Relaxed structures: Pa-3 RuSe2(100) on Cmcm SnSe(010)

1 cell of RuSe2(100) on 2 of SnSe(010), with [001] along [101]; the film is strained by +1.0% and +0.4% in the plane and −0.2% along its normal. The learned potential PET-MAD placed the film on the substrate, for up to three pairs of terminations. DFT then relaxed up to 6 Å on each side of the interface, with the rest of the substrate held and the rest of the film rigid, and the same atoms of each slab alone.

The interface (16 Ru, 48 Se and 16 Sn atoms), relaxed in r2SCAN+rVV10:
80
Lattice="4.2284 4.2553 0 -4.2284 4.2553 0 0 0 60.48" pbc="T T F"
Sn -3.308 4.089 7.649
Sn 0.921 4.089 7.649
Se -1.036 2.057 7.895
Se -1.036 6.312 7.895
Se -3.156 4.179 10.35
Se 1.073 4.179 10.35
Sn -1.209 1.939 10.598
Sn -1.209 6.195 10.598
Sn 1.057 2.128 13.586
Sn 1.057 6.383 13.586
Se -1.057 4.255 13.832
Se 3.171 4.255 13.832
Se 1.057 2.128 16.292
Se 1.057 6.383 16.292
Sn -1.057 4.255 16.538
Sn 3.171 4.255 16.538
Sn -3.171 4.255 19.455
Sn 1.057 4.255 19.455
Se -1.057 2.128 19.701
Se -1.057 6.383 19.701
Se -3.171 4.255 22.16
Se 1.057 4.255 22.16
Sn -1.057 2.128 22.407
Sn -1.057 6.383 22.407
Sn 1.049 1.804 25.256
Sn 0.868 6.25 25.257
Se 3.36 4.138 25.922
Se -1.044 4.313 25.915
Se 1.205 2.232 27.91
Se 1.29 6.397 27.914
Sn -0.392 4.357 28.614
Sn 3.41 4.794 28.62
Se -2.949 3.242 30.762
Se -1.914 6.459 30.764
Ru -0.895 4.342 31.376
Ru 3.401 4.271 31.374
Se 0.233 2.202 32.026
Se 1.276 5.411 32.028
Se -1.83 4.348 33.627
Se -0.818 7.588 33.625
Ru 1.285 2.222 34.323
Ru 1.299 6.465 34.324
Se -0.819 1.117 35.035
Se 0.204 4.346 35.034
Se -2.931 3.238 36.58
Se -1.917 6.474 36.578
Ru -0.817 4.346 37.289
Ru 3.411 4.345 37.288
Se 0.283 2.216 37.998
Se 1.298 5.454 37.999
Se -0.815 7.578 39.55
Se -1.828 4.344 39.553
Ru 1.3 2.216 40.259
Ru 1.3 6.474 40.26
Se -0.816 1.108 40.969
Se 0.202 4.346 40.97
Se -2.931 3.238 42.524
Se -1.917 6.474 42.522
Ru -0.817 4.346 43.233
Ru 3.411 4.345 43.232
Se 0.283 2.216 43.942
Se 1.298 5.454 43.943
Se -1.828 4.344 45.497
Se -0.815 7.578 45.493
Ru 1.3 2.216 46.203
Ru 1.3 6.474 46.204
Se -0.816 1.108 46.912
Se 0.202 4.346 46.914
Se -2.922 3.265 48.466
Se -1.888 6.48 48.467
Ru 3.421 4.35 49.179
Ru -0.808 4.352 49.179
Se 0.277 2.217 49.865
Se 1.298 5.447 49.865
Se -1.868 4.316 51.511
Se -0.843 7.545 51.511
Ru 1.187 2.207 52.01
Ru 1.287 6.358 52.011
Se -0.834 1.131 52.822
Se 0.217 4.328 52.817

The strained slab of Pa-3 RuSe2(100) alone (16 Ru and 32 Se atoms), relaxed in r2SCAN+rVV10:
48
Lattice="4.2284 4.2553 0 -4.2284 4.2553 0 0 0 35.84" pbc="T T F"
Se -2.933 3.274 6.853
Se -1.877 6.468 6.857
Ru 3.402 4.246 7.648
Ru -0.911 4.335 7.648
Se 0.249 2.195 8.191
Se 1.277 5.42 8.194
Se -1.839 4.349 9.796
Se -0.811 7.572 9.794
Ru 1.303 2.224 10.491
Ru 1.308 6.476 10.491
Se -0.811 1.12 11.21
Se 0.214 4.347 11.209
Se -2.921 3.242 12.754
Se -1.907 6.478 12.752
Ru 3.421 4.349 13.462
Ru -0.807 4.351 13.463
Se 0.293 2.22 14.172
Se 1.309 5.458 14.173
Se -1.817 4.348 15.726
Se -0.804 7.583 15.723
Ru 1.31 2.221 16.433
Ru 1.311 6.478 16.434
Se -0.806 1.113 17.142
Se 0.213 4.351 17.144
Se -2.921 3.242 18.697
Se -1.907 6.478 18.695
Ru 3.421 4.349 19.405
Ru -0.807 4.351 19.406
Se 0.293 2.22 20.115
Se 1.309 5.458 20.116
Se -1.817 4.348 21.67
Se -0.804 7.583 21.667
Ru 1.31 2.221 22.376
Ru 1.311 6.478 22.378
Se -0.806 1.113 23.086
Se 0.213 4.351 23.087
Se -2.912 3.27 24.64
Se -1.877 6.484 24.64
Ru -0.797 4.356 25.352
Ru 3.432 4.354 25.352
Se 0.288 2.221 26.038
Se 1.308 5.451 26.039
Se -1.857 4.321 27.684
Se -0.832 7.549 27.685
Ru 1.198 2.211 28.183
Ru 1.297 6.362 28.185
Se -0.823 1.135 28.996
Se 0.228 4.332 28.99
